Relaxed structures: Sb2Te3 on MoS2

In the stack, the two sheets are strained by up to about 3% to share a cell.

The stack (Mo7S14Sb8Te12), relaxed in r2SCAN+rVV10:
41
Lattice="8.462 0 0 -4.231 7.3283 0 0 0 27.9965" pbc="T T F"
S 3.625 0.699 7.009
S 0.606 1.744 7.006
S 6.044 2.791 7.008
S 3.023 3.838 7.01
S 0 4.886 7.009
S -3.023 5.931 7.007
S 2.417 6.98 7.005
Mo -4.231 7.327 8.549
Mo 5.439 1.049 8.555
Mo 2.419 2.093 8.557
Mo -0.603 3.14 8.556
Mo 4.835 4.187 8.558
Mo 1.813 5.235 8.556
Mo -1.21 6.281 8.559
S 3.627 0.698 10.11
S 0.606 1.737 10.097
S 6.049 2.792 10.107
S 3.02 3.84 10.111
S 0.001 4.886 10.11
S -3.029 5.931 10.103
S 2.419 6.986 10.093
Te 0.307 2.621 13.604
Te 4.538 2.613 13.597
Te -1.798 6.279 13.6
Te 2.426 6.267 13.607
Sb 0.311 0.17 15.322
Sb 4.538 0.169 15.32
Sb -1.803 3.834 15.319
Sb 2.426 3.836 15.321
Te 2.426 1.389 17.305
Te 6.658 1.392 17.305
Te 0.309 5.056 17.305
Te 4.54 5.057 17.305
Sb 0.309 2.612 19.294
Sb 4.541 2.613 19.296
Sb -1.806 6.278 19.293
Sb 2.426 6.277 19.294
Te 0.31 0.17 21.007
Te 4.541 0.17 21.007
Te -1.806 3.833 21.007
Te 2.426 3.834 21.007
